Relaxed structures from a DFT study of a regular O atom near the interface of HfO2/SiO2 on Si(001)

They can include metastable forms and reference structures, such as a clean host or a free molecule. Learned potentials proposed many of the starting structures, and made any amorphous part.

A reaction's end (H5Hf33O130Si122, charge +1), relaxed in r2SCAN:
290
Lattice="10.8885 0 0 0 10.8885 0 1.0762 -0.3654 37.9438" pbc="T T T"
O 2.891 2.75 0.126
Si 3.782 4.086 0.094
O 8.347 8.107 0.184
Si 9.491 9.262 0.23
Si 1.996 7.089 0.346
Si 1.607 1.741 0.392
Si 4.134 9.396 0.378
Si 7.611 1.779 0.542
Si 7.221 6.973 0.469
Si 9.226 3.599 0.579
H 5.219 3.549 0.715
Si 0.259 8.17 1.528
Si 2.852 0.057 1.574
Si 8.544 0.003 1.702
Si 5.666 8.215 1.712
Si 0.131 2.774 1.84
Si 8.342 5.395 1.779
Si 2.995 5.537 1.758
Si 5.886 2.636 1.882
Si 4.248 1.36 2.997
Si 9.812 6.808 2.987
Si 1.562 9.543 2.983
Si 7.064 9.585 3.03
Si 1.571 4.157 3.078
Si 4.402 6.831 3.122
Si 9.825 1.298 3.186
Si 7.027 4.151 3.234
Si 5.668 0.031 4.386
Si 2.949 2.76 4.393
Si 0.239 5.51 4.441
Si 2.945 8.201 4.376
Si 8.431 8.18 4.362
Si 8.419 2.699 4.476
Si 0.295 10.843 4.489
Si 5.673 5.49 4.555
Si 1.632 1.38 5.797
Si 7.011 1.372 5.791
Si 4.281 4.095 5.813
Si 9.782 4.108 5.797
Si 1.601 6.86 5.78
Si 7.092 6.86 5.815
Si 9.764 9.509 5.79
Si 4.313 9.551 5.766
Si 8.392 0.002 7.119
Si 5.666 2.741 7.145
Si 2.936 5.486 7.141
Si 5.691 8.206 7.148
Si 2.98 0.027 7.165
Si 0.25 2.737 7.151
Si 8.421 5.463 7.171
Si 0.233 8.171 7.162
Si 4.342 1.389 8.53
Si 9.742 1.37 8.485
Si 1.594 4.128 8.505
Si 7.026 4.095 8.505
Si 4.32 6.821 8.5
Si 9.774 6.82 8.543
Si 1.595 9.538 8.504
Si 7.056 9.559 8.515
Si 11.081 -0.014 9.838
Si 2.984 2.793 9.847
Si 5.719 0.036 9.877
Si 8.37 2.716 9.86
Si 5.673 5.456 9.87
Si 11.122 5.452 9.893
Si 2.973 8.19 9.864
Si 8.393 8.185 9.887
Si 1.586 1.39 11.081
Si 9.705 4.094 11.204
Si 1.607 6.83 11.227
Si 7.013 6.825 11.234
Si 4.376 9.547 11.205
Si 7.049 1.369 11.298
Si 4.342 4.113 11.285
Si 9.729 9.544 11.278
Si 2.989 0.095 12.413
Si 11.08 2.663 12.439
Si 2.984 5.522 12.614
Si 8.36 5.468 12.589
Si 5.699 8.191 12.639
Si 11.13 8.179 12.591
Si 8.348 -0.032 12.706
Si 5.699 2.736 12.672
Si 1.545 4.048 13.717
Si 1.689 9.615 13.754
Si 4.298 1.319 13.948
Si 9.804 1.332 13.934
Si 9.752 6.822 13.947
Si 7.031 4.128 14.043
Si 4.269 6.929 14.054
Si 7.017 9.491 14.167
Si 2.636 2.524 15.077
Si 10.957 5.188 15.088
Si 0.572 0.187 15.173
Si 8.745 2.971 15.201
Si 3.292 8.778 15.236
Si 5.859 5.773 15.321
Si 5.11 10.407 15.258
Si 8.253 7.854 15.472
O 1.582 1.393 15.614
O 9.864 4.085 15.685
O 7.072 6.771 15.768
H 0.866 5.813 16.166
O 3.054 3.35 16.408
O 8.189 2.185 16.519
O 11.205 10.243 16.564
H 5.39 -0.048 16.657
O 5.104 5.425 16.72
O 2.494 8.647 16.692
O 8.919 8.116 16.953
Si 1.288 9.36 17.544
O 6.468 3.558 17.86
Si 7.851 2.726 18.01
Si 2.584 3.395 17.959
O 10.027 5.922 17.973
O 1.059 3.987 18.076
Si 5.308 4.655 18.12
Si 9.787 7.511 18.198
O 11.228 8.247 18.233
O 9.212 3.486 18.502
O 2.674 1.906 18.556
O 3.821 4.221 18.638
Si 10.492 4.507 18.643
O 1.971 10.268 18.692
O 7.427 1.519 18.97
O 5.949 5.574 19.287
Si 2.065 0.773 19.519
O 8.998 7.743 19.623
O 11.449 1.289 19.878
O 6.655 10.081 19.973
Si 7.522 0.554 20.25
O 10.713 4.767 20.212
O 9.12 0.271 20.421
Si 6.374 5.194 20.806
O 2.929 0.597 20.866
Si 10.382 1.045 21.041
O 7.817 4.538 21.081
Si 9.184 8 21.219
Hf 5.983 8.811 21.303
O 5.268 4.161 21.43
O 6.365 6.668 21.504
O 7.07 1.216 21.644
O 10.351 8.967 21.577
O 3.239 5.766 21.656
Hf 9.706 4.476 21.821
O 10.02 2.429 21.886
O 4.133 8.24 21.882
O 7.841 8.579 22.043
O 9.309 6.591 22.075
O 1.533 7.704 22.143
O 2.832 3.153 22.16
Si 3.873 4.373 22.185
O 11.035 0.292 22.323
Si 2.997 7.192 22.363
O 5.378 10.285 22.568
Hf 3.13 1.045 22.78
O 11.277 4.828 23.138
Hf 0.677 9.243 23.114
Hf 7.564 6.644 23.323
O 2.568 9.966 23.279
Hf 6.562 0.857 23.527
O 4.885 1.966 23.573
O 1.573 1.825 23.729
O 3.825 4.606 23.844
O 6.452 5.016 23.815
Hf 10.418 1.55 23.941
O 8.843 4.873 23.942
O 8.392 1.992 23.998
O 3.327 7.213 24.04
O 5.862 7.622 24.034
Hf 4.42 9.2 24.114
Hf 1.829 3.839 24.163
Hf 10.412 6.042 24.723
O 11.444 7.838 24.652
O 10.618 10.614 24.723
O 8.711 7.46 24.779
O 6.2 10.153 24.884
Hf 7.487 3.615 25.003
Hf 5.02 5.932 24.976
O 3.695 0.346 25.051
O 10.977 3.085 25.246
O 6.561 1.679 25.538
O 1.359 5.488 25.462
Hf 4.521 2.211 25.704
O 2.695 3.021 25.892
O 5.57 4.02 25.927
Hf 2.135 7.326 26
O 3.694 8.781 26.02
O 6.678 6.282 26.318
O 3.74 6.032 26.504
O 8.586 9.775 26.509
O 9.767 6 26.6
Hf 6.804 -0.241 26.742
O 1.434 0.786 26.847
Hf 8.278 7.593 26.77
Hf 10.503 10.432 26.774
O 7.975 3.763 26.899
O 1.258 9.129 26.86
Hf 3 10.483 26.89
O 9.903 1.463 27.021
Hf 0.912 2.726 27.135
O 4.665 0.905 27.344
O 6.481 8.821 27.55
Hf 6.485 4.923 27.88
O 9.951 7.948 28.013
O 1.915 6.907 28.062
O 7.242 1.137 28.18
O 10.365 3.918 28.198
O 2.211 3.796 28.311
Hf 8.852 2.501 28.363
O 4.874 3.678 28.448
Hf 3.354 5.479 28.481
O 7.999 6.178 28.544
Hf 9.932 5.861 28.734
O 5.199 6.395 28.845
O 2.744 9.719 28.857
O 10.591 10.34 28.866
Hf 11.695 8.519 28.963
Hf 5.566 1.882 29.171
O 0.887 1.869 29.352
O 7.271 3.475 29.389
Hf 5.754 8.331 29.378
O 5.38 10.48 29.642
O 3.7 1.506 29.892
O 11.04 6.943 30.111
Hf 2.325 2.97 30.182
O 9.237 1.879 30.268
O 2.87 5.123 30.374
O 7.367 8.227 30.371
Hf 3.58 10.36 30.502
Hf 10.862 0.493 30.578
O 9.511 4.661 30.74
O 4.389 8.471 30.886
O 0.89 9.366 30.879
O 5.831 2.483 31.21
Hf 7.9 3.244 31.37
O 1.911 0.855 31.602
O 1.033 3.687 31.652
Si 7.691 8.422 31.94
O 3.476 3.38 32.044
Si 10.554 4.503 31.951
O 7.055 4.93 32.067
Hf 11.141 7.864 32.115
O 9.151 7.86 32.215
O 9.853 0.114 32.293
O 2.375 7.209 32.254
O 7.434 9.966 32.332
Hf 2.488 5.184 32.439
Si 4.799 2.584 32.463
O 7.777 1.731 32.645
O 11.214 5.813 32.619
O 3.186 9.831 32.692
O 6.484 7.597 32.755
Si 8.377 0.269 32.929
O 4.225 1.117 32.886
O 4.711 5.944 32.942
Hf 4.04 7.951 32.936
Si 2.713 0.464 32.979
O 9.744 3.593 33.067
Si 6.361 5.944 33.079
O 5.416 3.313 33.789
O 11.203 8.707 33.921
O 1.896 0.757 34.312
O 2.425 5.191 34.42
O 7.18 5.838 34.497
O 8.211 0.1 34.563
Si 9.964 3.45 34.714
O 3.409 7.617 34.815
O 11.48 2.875 35.071
O 3.448 2.54 35.306
O 8.77 2.54 35.285
Si 5.061 2.826 35.298
O 9.639 4.925 35.281
O 9.254 7.474 35.25
Si 10.76 8.133 35.346
Si 1.922 1.946 35.416
Si 2.438 6.451 35.425
Si 8.479 6.067 35.454
Si 7.778 1.285 35.564
O 6.169 1.653 35.568
O 11.824 6.981 35.755
O 5.303 3.941 36.492
O 10.813 9.231 36.587
O 1.865 1.28 36.901
O 2.878 5.885 36.907
O 7.861 5.99 36.965
O 8.098 0.825 37.08
H 5.858 9.598 37.111
H 10.791 3.67 37.202
O 4.119 7.899 37.86

A reaction's end (H5Hf33O130Si122, charge +1), relaxed in r2SCAN:
290
Lattice="10.8885 0 0 0 10.8885 0 1.0762 -0.3654 37.9438" pbc="T T T"
O 2.926 2.757 0.042
O 8.313 8.086 0.145
Si 9.454 9.25 0.235
Si 2.003 7.058 0.348
Si 1.647 1.759 0.397
Si 4.125 9.386 0.397
Si 4.045 3.859 0.454
Si 7.198 6.955 0.488
Si 7.551 1.793 0.554
Si 9.212 3.583 0.591
Si 0.247 8.155 1.521
Si 2.856 0.062 1.59
Si 8.505 0.009 1.702
Si 5.735 2.766 1.688
Si 5.648 8.201 1.735
Si 0.142 2.776 1.834
Si 8.331 5.384 1.786
Si 3.006 5.509 1.763
Si 4.28 1.379 2.982
Si 9.8 6.804 2.987
Si 1.544 9.544 2.976
Si 7.051 9.577 3.041
Si 1.564 4.158 3.094
Si 4.367 6.826 3.142
Si 9.815 1.296 3.17
Si 6.963 4.121 3.175
Si 5.651 0.031 4.384
Si 2.947 2.745 4.386
Si 8.383 2.706 4.434
Si 0.221 5.507 4.447
Si 2.924 8.21 4.381
Si 8.421 8.173 4.365
Si 5.663 5.476 4.541
Si 0.278 10.843 4.484
Si 1.621 1.376 5.79
Si 7.005 1.371 5.778
Si 4.27 4.09 5.807
Si 9.751 4.097 5.779
Si 7.077 6.847 5.807
Si 1.585 6.86 5.781
Si 9.754 9.506 5.789
Si 4.299 9.554 5.765
Si 8.381 0.003 7.112
Si 0.232 2.735 7.135
Si 5.658 2.736 7.138
Si 2.925 5.483 7.135
Si 5.677 8.201 7.138
Si 2.967 0.027 7.164
Si 8.408 5.457 7.166
Si 0.221 8.17 7.163
Si 4.332 1.389 8.525
Si 9.732 1.368 8.479
Si 1.578 4.124 8.494
Si 7.014 4.091 8.502
Si 4.309 6.818 8.495
Si 9.76 6.816 8.538
Si 1.584 9.537 8.503
Si 7.044 9.556 8.505
Si 11.071 -0.013 9.834
Si 2.972 2.794 9.839
Si 5.709 0.033 9.871
Si 8.361 2.714 9.855
Si 5.662 5.454 9.865
Si 11.112 5.451 9.887
Si 2.964 8.188 9.86
Si 8.382 8.184 9.88
Si 1.577 1.389 11.076
Si 9.697 4.092 11.199
Si 1.598 6.828 11.222
Si 7.003 6.824 11.228
Si 4.367 9.545 11.201
Si 7.04 1.366 11.292
Si 4.331 4.113 11.278
Si 9.719 9.544 11.272
Si 2.981 0.094 12.408
Si 11.073 2.663 12.436
Si 2.976 5.522 12.61
Si 8.352 5.469 12.582
Si 5.692 8.191 12.636
Si 11.122 8.18 12.585
Si 8.341 -0.032 12.702
Si 5.69 2.735 12.664
Si 1.539 4.048 13.715
Si 1.681 9.615 13.751
Si 4.291 1.319 13.941
Si 9.797 1.332 13.931
Si 9.745 6.823 13.942
Si 7.024 4.128 14.036
Si 4.263 6.928 14.051
Si 7.011 9.49 14.164
Si 2.631 2.524 15.072
Si 10.95 5.189 15.083
Si 0.567 0.189 15.171
Si 8.739 2.974 15.194
Si 3.287 8.779 15.231
Si 5.856 5.773 15.316
Si 5.103 10.407 15.253
Si 8.248 7.854 15.468
O 1.578 1.395 15.616
O 9.857 4.088 15.685
O 7.067 6.771 15.77
H 0.857 5.815 16.162
O 3.056 3.348 16.405
O 8.181 2.192 16.516
O 11.202 10.247 16.565
H 5.38 -0.047 16.652
O 5.106 5.42 16.719
O 2.491 8.65 16.691
O 8.914 8.113 16.954
Si 1.285 9.362 17.54
O 6.468 3.559 17.881
Si 7.853 2.727 18.009
Si 2.586 3.395 17.954
O 10.025 5.922 17.978
O 1.061 3.985 18.074
Si 5.307 4.657 18.12
Si 9.786 7.512 18.195
O 11.226 8.249 18.233
O 9.215 3.484 18.505
O 2.679 1.906 18.556
O 3.82 4.223 18.638
Si 10.495 4.506 18.64
O 1.966 10.267 18.695
O 7.438 1.515 18.968
O 5.943 5.582 19.29
Si 2.067 0.774 19.514
O 9.001 7.744 19.626
O 0.565 1.296 19.879
O 6.664 10.081 19.976
Si 7.529 0.555 20.249
O 10.719 4.764 20.211
O 9.127 0.268 20.429
Si 6.376 5.195 20.803
O 2.931 0.599 20.864
Si 10.388 1.046 21.041
O 7.821 4.544 21.083
Si 9.19 8 21.22
Hf 5.991 8.809 21.299
O 5.275 4.161 21.433
O 6.367 6.668 21.508
O 7.076 1.218 21.644
O 10.354 8.968 21.584
O 3.245 5.768 21.659
Hf 9.711 4.478 21.815
O 10.025 2.429 21.89
O 4.14 8.243 21.892
O 7.845 8.576 22.046
O 9.318 6.592 22.079
O 1.54 7.707 22.145
O 2.835 3.156 22.162
Si 3.879 4.374 22.185
O 11.046 0.295 22.324
Si 3.003 7.193 22.366
O 5.39 10.283 22.568
Hf 3.134 1.047 22.774
O 11.282 4.828 23.139
Hf 0.685 9.246 23.114
Hf 7.57 6.642 23.321
O 2.577 9.969 23.282
Hf 6.568 0.858 23.525
O 4.89 1.965 23.573
O 1.581 1.826 23.733
O 3.832 4.605 23.846
O 6.458 5.014 23.819
Hf 10.425 1.553 23.938
O 8.849 4.873 23.946
O 8.398 1.993 24.002
O 3.332 7.212 24.043
O 5.869 7.619 24.04
Hf 4.43 9.198 24.111
Hf 1.835 3.841 24.162
Hf 10.418 6.045 24.719
O 11.45 7.841 24.653
O 10.625 10.618 24.725
O 8.715 7.461 24.78
O 6.207 10.153 24.885
Hf 7.496 3.615 25.003
Hf 5.026 5.932 24.977
O 3.704 0.348 25.057
O 10.984 3.084 25.249
O 6.567 1.679 25.54
O 1.365 5.49 25.461
Hf 4.528 2.213 25.703
O 2.702 3.025 25.895
O 5.578 4.022 25.934
Hf 2.142 7.328 25.997
O 3.702 8.781 26.02
O 6.684 6.286 26.324
O 3.745 6.032 26.505
O 8.595 9.778 26.511
O 9.776 6.004 26.6
Hf 6.815 -0.237 26.741
Hf 8.285 7.595 26.769
Hf 10.513 10.433 26.773
O 1.443 0.788 26.852
O 7.983 3.765 26.902
O 1.267 9.131 26.861
Hf 3.011 10.486 26.887
O 9.913 1.464 27.028
Hf 0.923 2.728 27.135
O 4.67 0.914 27.352
O 6.489 8.828 27.555
Hf 6.492 4.926 27.88
O 9.961 7.952 28.012
O 1.919 6.907 28.062
O 7.25 1.139 28.184
O 10.376 3.92 28.201
O 2.221 3.797 28.317
Hf 8.86 2.504 28.361
O 4.884 3.681 28.458
Hf 3.36 5.481 28.479
O 8.011 6.174 28.545
Hf 9.944 5.866 28.729
O 5.203 6.4 28.844
O 2.76 9.716 28.855
O 10.603 10.343 28.87
Hf 11.708 8.522 28.962
Hf 5.575 1.885 29.176
O 0.908 1.872 29.36
O 7.28 3.477 29.396
Hf 5.75 8.335 29.377
O 5.383 10.485 29.651
O 3.715 1.511 29.911
O 11.048 6.951 30.113
Hf 2.342 2.977 30.188
O 9.254 1.885 30.269
O 2.886 5.126 30.377
O 7.355 8.201 30.376
Hf 3.58 10.361 30.505
Hf 10.879 0.498 30.575
O 9.52 4.663 30.746
O 4.395 8.476 30.897
O 0.919 9.375 30.879
O 5.841 2.506 31.225
Hf 7.917 3.248 31.369
O 1.935 0.866 31.615
O 1.045 3.696 31.654
Si 7.698 8.415 31.936
Si 10.565 4.508 31.956
O 3.492 3.396 32.069
O 7.078 4.931 32.097
Hf 11.149 7.875 32.114
O 9.16 7.86 32.202
O 9.864 0.108 32.284
O 2.378 7.225 32.257
O 7.442 9.964 32.307
Hf 2.49 5.197 32.438
Si 4.818 2.606 32.481
O 7.789 1.727 32.635
O 11.22 5.822 32.619
O 3.212 9.853 32.711
O 6.51 7.595 32.785
Si 8.386 0.263 32.91
O 4.252 1.145 32.928
O 4.717 5.952 32.945
Hf 4.039 7.964 32.947
Si 2.74 0.487 32.992
O 9.761 3.595 33.074
Si 6.362 5.946 33.088
O 5.442 3.319 33.83
O 11.179 8.708 33.924
O 1.932 0.8 34.324
O 2.428 5.196 34.413
O 8.218 0.081 34.541
O 7.123 5.804 34.551
Si 9.968 3.449 34.723
O 3.396 7.622 34.814
O 11.488 2.891 35.085
O 9.226 7.467 35.247
O 8.764 2.533 35.269
Si 5.078 2.765 35.309
O 9.615 4.92 35.287
Si 10.739 8.13 35.35
Si 1.934 1.971 35.444
O 3.474 2.586 35.354
Si 2.424 6.453 35.425
Si 8.464 6.062 35.468
Si 7.811 1.25 35.566
O 6.186 1.619 35.596
O 11.801 6.968 35.734
H 6.069 4.64 36.399
O 5.438 3.914 36.585
O 10.789 9.219 36.587
O 1.885 1.288 36.91
O 2.879 5.887 36.891
O 7.803 5.953 36.97
O 8.158 0.78 37.06
H 5.85 9.581 37.124
H 10.755 3.651 37.204
O 4.122 7.878 37.871

A reaction's end (H5Hf33O130Si122, charge +1), relaxed in r2SCAN:
290
Lattice="10.8885 0 0 0 10.8885 0 1.0762 -0.3654 37.9438" pbc="T T T"
O 2.782 2.915 0.216
Si 4.191 3.679 0.151
O 8.271 8.167 0.18
Si 9.432 9.305 0.221
Si 1.941 7.143 0.342
Si 1.585 1.795 0.423
Si 4.09 9.442 0.396
Si 7.523 1.811 0.531
Si 7.182 6.998 0.462
Si 9.167 3.617 0.571
H 3.877 5.102 0.813
Si 0.195 8.211 1.53
Si 2.827 0.11 1.599
Si 8.48 0.049 1.697
Si 5.708 2.753 1.696
Si 5.616 8.237 1.715
Si 0.061 2.79 1.842
Si 8.302 5.426 1.77
Si 2.833 5.71 1.943
Si 4.255 1.395 2.999
Si 9.771 6.829 2.988
Si 1.508 9.591 2.98
Si 7.025 9.603 3.031
Si 1.514 4.14 3.107
Si 9.756 1.328 3.195
Si 6.923 4.168 3.153
Si 4.357 6.921 3.199
Si 5.631 0.052 4.39
Si 8.328 2.747 4.439
Si 2.93 2.766 4.402
Si 8.392 8.201 4.364
Si 2.877 8.278 4.418
Si 0.239 -0.008 4.493
Si 0.194 5.539 4.452
Si 5.635 5.507 4.551
Si 1.591 1.404 5.801
Si 6.97 1.401 5.788
Si 4.241 4.122 5.818
Si 9.716 4.126 5.782
Si 1.555 6.89 5.794
Si 7.053 6.878 5.814
Si 9.722 9.533 5.794
Si 4.278 9.598 5.79
Si 8.352 0.032 7.117
Si 5.626 2.764 7.149
Si 11.088 2.764 7.14
Si 2.897 5.514 7.145
Si 5.651 8.226 7.149
Si 2.938 0.063 7.182
Si 8.382 5.488 7.174
Si 11.076 8.198 7.174
Si 4.304 1.421 8.541
Si 9.706 1.393 8.485
Si 6.989 4.116 8.508
Si 1.549 4.152 8.5
Si 4.285 6.844 8.505
Si 9.733 6.843 8.55
Si 1.558 9.562 8.511
Si 7.018 9.584 8.512
Si 11.045 0.012 9.842
Si 2.943 2.824 9.849
Si 5.684 0.058 9.88
Si 8.337 2.738 9.862
Si 5.638 5.479 9.874
Si 11.086 5.476 9.896
Si 2.94 8.213 9.869
Si 8.355 8.211 9.889
Si 1.553 1.413 11.083
Si 9.674 4.114 11.207
Si 6.98 6.848 11.237
Si 1.575 6.851 11.23
Si 4.346 9.566 11.21
Si 7.017 1.389 11.3
Si 4.307 4.138 11.288
Si 9.695 9.567 11.28
Si 2.958 0.116 12.412
Si 11.051 2.684 12.444
Si 2.954 5.545 12.619
Si 8.33 5.49 12.589
Si 5.671 8.211 12.646
Si 11.099 8.203 12.592
Si 8.318 -0.01 12.711
Si 5.667 2.757 12.671
Si 1.52 4.067 13.723
Si 1.662 9.635 13.755
Si 4.271 1.336 13.945
Si 9.78 1.349 13.937
Si 9.726 6.841 13.947
Si 7.005 4.146 14.042
Si 4.245 6.944 14.06
Si 6.993 9.51 14.174
Si 2.614 2.541 15.078
Si 10.932 5.208 15.09
Si 0.549 0.205 15.179
Si 8.722 2.989 15.199
Si 3.269 8.794 15.232
Si 5.839 5.787 15.326
Si 5.083 10.426 15.259
Si 8.232 7.87 15.477
O 1.557 1.414 15.619
O 9.836 4.107 15.684
O 7.047 6.79 15.77
H 0.84 5.836 16.166
O 3.051 3.361 16.408
O 8.169 2.199 16.516
O 11.188 10.26 16.57
H 5.357 -0.024 16.658
O 5.099 5.427 16.729
O 2.471 8.655 16.686
O 8.903 8.117 16.96
Si 1.272 9.37 17.544
O 6.459 3.556 17.881
Si 7.846 2.728 18.015
Si 2.582 3.4 17.96
O 10.022 5.924 17.979
O 1.055 3.987 18.07
Si 5.303 4.66 18.131
Si 9.777 7.513 18.202
O 11.213 8.257 18.234
O 9.21 3.486 18.5
O 2.68 1.909 18.552
O 3.815 4.229 18.644
Si 10.49 4.508 18.644
O 1.967 10.272 18.69
O 7.436 1.512 18.968
O 5.949 5.58 19.295
Si 2.075 0.775 19.517
O 8.992 7.739 19.63
O 0.575 1.297 19.882
O 6.676 10.069 19.971
Si 7.54 0.545 20.246
O 10.722 4.761 20.212
O 9.139 0.263 20.413
Si 6.392 5.187 20.806
O 2.946 0.591 20.859
Si 10.396 1.037 21.041
O 7.836 4.529 21.072
Si 9.197 7.991 21.225
Hf 6.006 8.799 21.302
O 5.292 4.149 21.43
O 6.389 6.659 21.511
O 7.092 1.204 21.643
O 10.371 8.951 21.573
O 3.262 5.752 21.656
Hf 9.721 4.465 21.823
O 10.035 2.418 21.89
O 4.158 8.225 21.887
O 9.324 6.58 22.078
O 1.557 7.692 22.138
O 7.859 8.573 22.055
O 2.855 3.139 22.16
Si 3.896 4.359 22.185
O 11.05 0.279 22.319
Si 3.019 7.177 22.363
O 5.397 10.274 22.564
Hf 3.156 1.028 22.774
O 11.299 4.811 23.136
Hf 0.7 9.228 23.11
Hf 7.585 6.631 23.331
O 2.59 9.952 23.274
Hf 6.586 0.841 23.526
O 4.909 1.952 23.572
O 1.598 1.805 23.724
O 3.848 4.591 23.844
O 6.476 4.998 23.817
Hf 10.442 1.534 23.941
O 8.866 4.857 23.942
O 8.416 1.975 24
O 3.349 7.196 24.04
O 5.884 7.604 24.044
Hf 4.444 9.184 24.112
Hf 1.852 3.821 24.159
O 11.469 7.82 24.647
Hf 10.437 6.024 24.722
O 10.643 10.594 24.717
O 8.737 7.443 24.784
O 6.232 10.134 24.876
O 3.728 0.324 25.047
Hf 7.512 3.597 25.004
Hf 5.046 5.912 24.98
O 11.005 3.066 25.245
O 6.587 1.659 25.536
O 1.386 5.47 25.458
Hf 4.548 2.191 25.702
O 2.722 3.002 25.888
O 5.595 3.999 25.93
Hf 2.163 7.306 25.994
O 3.724 8.761 26.017
O 6.708 6.257 26.322
O 3.765 6.011 26.505
O 8.617 9.752 26.511
O 9.795 5.977 26.6
Hf 6.836 10.625 26.735
O 1.465 0.764 26.839
Hf 8.307 7.569 26.775
Hf 10.535 10.409 26.767
O 8.003 3.741 26.9
O 1.288 9.107 26.854
Hf 3.031 10.463 26.887
O 9.935 1.44 27.017
Hf 0.947 2.705 27.135
O 4.692 0.886 27.343
O 6.507 8.802 27.546
Hf 6.516 4.9 27.887
O 9.981 7.922 28.015
O 1.946 6.887 28.059
O 7.275 1.111 28.176
O 10.397 3.894 28.195
O 2.246 3.782 28.308
Hf 8.883 2.477 28.358
O 4.908 3.659 28.461
Hf 3.385 5.463 28.484
O 8.032 6.15 28.547
Hf 9.964 5.836 28.735
O 5.229 6.378 28.844
O 2.783 9.697 28.849
O 10.631 10.314 28.857
Hf 0.843 8.492 28.957
Hf 5.599 1.854 29.171
O 0.935 1.851 29.341
O 7.309 3.448 29.393
Hf 5.779 8.316 29.375
O 5.407 10.461 29.643
O 3.733 1.486 29.896
O 11.075 6.919 30.109
Hf 2.365 2.958 30.18
O 9.284 1.853 30.261
O 2.898 5.108 30.377
O 7.396 8.197 30.357
Hf 3.603 10.338 30.504
Hf 10.911 0.468 30.558
O 9.553 4.632 30.742
O 4.419 8.453 30.889
O 0.95 9.338 30.868
O 5.881 2.438 31.21
Hf 7.947 3.206 31.373
O 1.948 0.829 31.602
O 1.077 3.66 31.66
Si 7.726 8.382 31.925
O 3.53 3.365 32.039
Si 10.597 4.479 31.954
O 7.084 4.889 32.063
Hf 11.179 7.842 32.109
O 9.186 7.821 32.198
O 9.905 0.049 32.253
O 2.411 7.187 32.261
O 7.473 9.926 32.32
Si 4.844 2.554 32.456
Hf 2.534 5.162 32.45
O 7.843 1.68 32.641
O 11.255 5.791 32.619
O 6.516 7.559 32.739
O 3.215 9.808 32.705
Si 8.441 0.212 32.905
O 4.258 1.094 32.882
O 4.738 5.914 32.939
Hf 4.076 7.931 32.938
Si 2.746 0.442 32.983
O 9.783 3.572 33.069
Si 6.389 5.908 33.069
O 5.473 3.269 33.786
O 11.223 8.684 33.916
O 1.936 0.754 34.316
O 2.456 5.175 34.434
O 8.34 0.02 34.539
O 7.2 5.808 34.49
Si 9.995 3.419 34.718
O 3.448 7.595 34.819
O 11.524 2.87 35.075
O 9.282 7.437 35.243
O 3.524 2.494 35.324
O 8.805 2.483 35.26
Si 5.15 2.697 35.271
O 9.641 4.884 35.297
Si 10.777 8.116 35.343
O 6.215 1.462 35.434
Si 1.972 1.943 35.421
Si 2.47 6.439 35.435
Si 7.843 1.196 35.517
Si 8.493 6.039 35.454
O 11.857 6.981 35.761
O 5.548 3.672 36.536
O 10.802 9.224 36.577
O 1.891 1.294 36.911
O 2.905 5.894 36.929
O 7.853 5.995 36.958
O 8.122 0.784 37.054
H 5.819 9.637 37.128
H 10.764 3.67 37.2
O 4.064 7.955 37.877
